Relaxed structures from a DFT study of C on O's site in a stack of amorphous Ta2O5 between TiN(001) electrodes with 5.2 more O per nm²

They can include metastable forms and reference structures, such as a clean host or a free molecule. Learned potentials proposed many of the starting structures, and made any amorphous part.

A periodic cell (N65O112Ta40Ti65), relaxed in r2SCAN:
282
Lattice="10.79 0 0 0 10.79 0 -1.1909 1.031 29.9205" pbc="T T T"
Ti 9.662 1.359 0.043
Ti 10.457 7.919 0.018
Ti 7.144 2.919 0.098
Ti 0.614 3.795 0.097
Ti 6.365 7.154 0.09
Ti 1.344 10.439 0.107
N 2.627 4.222 0.223
N 8.419 7.522 0.246
N 7.577 0.879 0.303
N 0.981 1.734 0.298
N 5.076 2.533 0.263
N 9.243 3.351 0.304
N 6.784 5.019 0.286
N 0.111 5.888 0.257
N 4.242 6.737 0.259
N 1.809 8.394 0.288
N 5.955 9.224 0.284
N 10.082 10.021 0.302
N 3.429 0.101 0.39
Ti 5.52 0.486 0.391
N 5.52 0.487 2.332
N 9.675 1.312 2.327
N 7.169 2.967 2.301
N 0.546 3.811 2.297
Ti 2.624 4.217 2.32
N 4.685 4.639 2.303
Ti 6.769 5.055 2.313
N 8.837 5.459 2.32
Ti 0.119 5.884 2.313
N 2.194 6.293 2.31
Ti 4.253 6.7 2.307
N 6.345 7.114 2.293
Ti 8.428 7.519 2.336
N 10.497 7.944 2.303
Ti 1.806 8.355 2.331
N 3.86 8.784 2.333
N 8.009 9.607 2.322
Ti 10.088 10.019 2.349
N 1.357 10.44 2.314
Ti 7.643 0.891 2.382
Ti 0.965 1.739 2.356
N 3.026 2.155 2.379
Ti 5.063 2.607 2.371
Ti 9.247 3.401 2.357
Ti 5.929 9.152 2.376
Ti 3.394 10.864 2.396
Ti 5.535 0.483 4.428
Ti 7.166 2.982 4.445
N 2.618 4.223 4.433
Ti 8.832 5.462 4.45
N 0.115 5.877 4.437
N 4.273 6.704 4.445
Ti 6.354 7.114 4.436
N 1.779 8.366 4.438
N 7.599 0.898 4.488
Ti 9.657 1.312 4.462
N 0.95 1.729 4.461
Ti 3.037 2.153 4.52
N 5.106 2.563 4.475
N 9.25 3.39 4.465
Ti 0.54 3.817 4.45
Ti 4.689 4.638 4.459
N 6.761 5.046 4.472
Ti 2.191 6.287 4.474
N 8.417 7.533 4.456
Ti 10.484 7.94 4.468
Ti 3.862 8.775 4.48
N 5.937 9.189 4.467
Ti 8.01 9.605 4.462
N 10.077 10.027 4.461
Ti 1.36 10.439 4.452
N 3.443 10.856 4.48
Ti 9.221 3.4 6.533
Ti 2.631 4.23 6.537
Ti 1.78 8.379 6.53
N 5.532 0.486 6.591
Ti 7.616 0.903 6.613
N 9.659 1.321 6.631
Ti 0.909 1.705 6.566
N 3.04 2.14 6.639
Ti 5.163 2.575 6.583
N 7.187 2.982 6.606
N 0.534 3.804 6.584
N 4.701 4.627 6.615
N 8.824 5.461 6.589
Ti 0.075 5.866 6.553
N 2.194 6.29 6.597
Ti 4.316 6.683 6.555
N 6.346 7.114 6.595
Ti 8.382 7.51 6.58
N 10.481 7.955 6.594
N 3.862 8.77 6.588
Ti 5.95 9.199 6.578
N 8.01 9.611 6.612
Ti 10.072 10.048 6.553
N 1.362 10.441 6.591
Ti 3.448 10.847 6.561
Ti 6.773 5.058 6.651
N 0.972 1.719 8.61
Ti 3.047 2.124 8.638
O 9.273 3.413 8.579
N 2.604 4.203 8.593
N 0.088 5.877 8.606
N 1.766 8.353 8.573
N 5.922 9.192 8.595
N 3.447 10.866 8.629
N 7.617 0.89 8.691
N 5.123 2.543 8.688
N 6.763 5.093 8.715
N 4.264 6.683 8.653
N 8.399 7.516 8.661
Ti -0.26 7.985 8.728
Ti 3.832 8.734 8.73
N 10.077 10.065 8.679
Ti 0.615 3.84 8.775
Ti 2.191 6.295 8.753
Ti 1.367 10.448 8.93
Ti 5.53 0.461 8.976
Ti 9.718 1.237 9.013
Ti 7.183 2.999 9.016
Ti 4.612 4.586 9.036
Ti 7.998 9.604 8.967
Ti 6.275 7.14 9.058
Ti 8.832 5.613 9.163
O 0.54 3.765 10.546
O 3.648 8.834 10.536
O 2.165 6.137 10.645
O -0.282 7.997 10.57
N 7.555 3.152 10.731
O 7.778 9.505 10.746
O 1.62 10.456 10.688
O 5.266 11.015 10.71
O 10.048 1.485 10.793
O 4.272 4.282 10.78
O 6.166 7.454 10.804
O 9.004 5.869 10.916
O 3.223 1.721 11.195
Ta 3.454 10.47 11.422
Ta 0.211 2.602 12.045
Ta 9.876 7.267 12.118
Ta 6.69 8.794 12.207
Ta 3.936 3.099 12.34
Ta 2.197 5.71 12.402
O 5.736 2.796 12.54
Ta 7.564 3.502 12.584
O 1.931 3.707 12.635
O 4.771 9.53 12.68
O 9.596 3.507 12.774
O 0.378 6.064 12.873
O 8.174 7.772 12.856
O 2.904 7.302 13.005
O -0.067 8.776 12.979
O 0.791 1.146 13.147
O 6.912 5.188 13.167
O 2.567 10.063 13.19
O 7.088 10.35 13.241
O 4.026 4.984 13.314
O 5.628 7.589 13.625
O 3.771 2.035 14.049
O 7.782 2.201 13.977
Ta 0.649 10.177 13.97
Ta 3.784 8.601 14.131
O 9.543 10.733 14.152
Ta 5.591 5.783 14.452
Ta 7.874 11.275 14.709
O 1.713 8.523 14.926
O 5.624 3.971 15.315
O 4.182 6.912 15.431
O 4.247 9.785 15.551
O 6.017 1.058 15.719
Ta 4.569 2.44 15.661
O 7.031 6.325 15.77
O 9.723 7.94 15.777
O 7.222 9.68 15.79
O 0.558 10.498 15.873
O 3.107 3.544 16.198
O 0.987 5.822 16.215
O 8.891 1.071 16.508
Ta 0.83 7.655 16.451
Ta 7.973 8.065 16.489
O 0.586 2.718 16.604
Ta 0.097 1.053 17.142
Ta 5.387 10.309 17.053
O 5.739 8.385 17.224
O 4.173 1.343 17.337
Ta 1.77 4.309 17.302
O 2.525 8.023 17.324
O 7.619 3.322 17.462
O 5.299 5.445 17.486
Ta 4.136 7.018 17.521
Ta 7.099 5.13 17.71
O 8.388 6.553 17.849
O 2.89 5.594 18.026
O 8.526 8.993 17.999
O 6.738 11.165 18.222
O 1.558 11.271 18.218
Ta 8.074 1.661 18.308
O 0.107 7.793 18.252
O 4.119 10.086 18.622
O 9.87 1.223 18.78
O 2.497 2.971 18.754
O 0.451 4.404 18.759
Ta 3.129 1.095 19.139
O 4.551 7.524 19.258
Ta 9.342 7.777 19.375
O 6.997 5.127 19.525
O 7.982 2.427 20.062
O 7.391 7.961 20.16
O 4.666 1.315 20.344
Ta 1.195 3.619 20.3
Ta 3.655 8.839 20.319
O 9.197 6.274 20.449
O 2.546 10.421 20.65
O 1.878 1.832 20.753
O 9.642 9.063 20.794
O 2.389 4.817 20.959
O 2.729 7.492 21.149
O 7.078 10.643 21.127
O -0.46 3.434 21.229
Ta 7.215 6.292 21.177
O 5.338 5.985 21.39
O 4.842 9.257 21.632
Ta 8.503 3.083 21.795
Ta 8.071 9.235 21.842
Ta 5.632 0.889 21.97
O 7.925 4.776 22.221
Ta 3.571 5.918 22.168
O 6.686 2.317 22.334
Ta 2.066 11.524 22.439
O 7.449 7.595 22.632
O 3.98 1.446 22.92
O 3.987 4.339 23.143
O 0.41 11.047 23.071
O 1.816 5.946 23.228
O 9.148 2.152 23.308
O 1.802 2.435 23.327
O 8.783 10.105 23.326
O 4.209 7.281 23.397
O 2.849 9.969 23.441
O 5.831 10.417 23.53
Ta 4.454 9.128 23.768
Ta 3.34 2.961 24.352
Ta 9.691 11.479 24.395
Ta 1.391 5.902 24.974
O 0.461 7.625 25.011
O 5.161 3.051 25.282
O 2.446 4.257 25.353
O -0.25 5.045 25.452
O 0.289 1.365 25.567
O 4.626 8.752 25.613
O 3.015 1.465 25.674
O 8.348 1.223 25.758
O 7.869 4.264 25.866
O 9.573 9.99 25.863
O 5.498 5.927 25.974
O 2.661 6.881 26.026
O 1.336 9.834 26.314
Ta 6.087 4.181 26.367
O 9.22 7.207 26.421
Ta -0.063 8.567 26.53
Ta 9.166 5.419 26.728
Ta 4.345 7.199 26.736
Ta 1.679 11.673 26.818
Ta 8.8 11.195 27.411
O 1.893 2.519 28.043
O 0.798 7.619 28.047
O 5.852 3.737 28.135
O 3.701 5.864 28.13
O 7.641 5.997 28.063
O 7.086 10.707 28.107
O -0.066 11.461 28.137
O 8.557 2.19 28.198
O -0.627 4.827 28.186
O 5.052 8.154 28.198
O 9.371 9.251 28.155
O 2.73 10.545 28.191
Ti 1.862 3.064 29.717
Ti 7.623 6.388 29.772
Ti 1.014 7.402 29.809
Ti 2.693 9.927 29.827
Ti 3.485 5.661 29.859
Ti 6.794 10.659 29.907
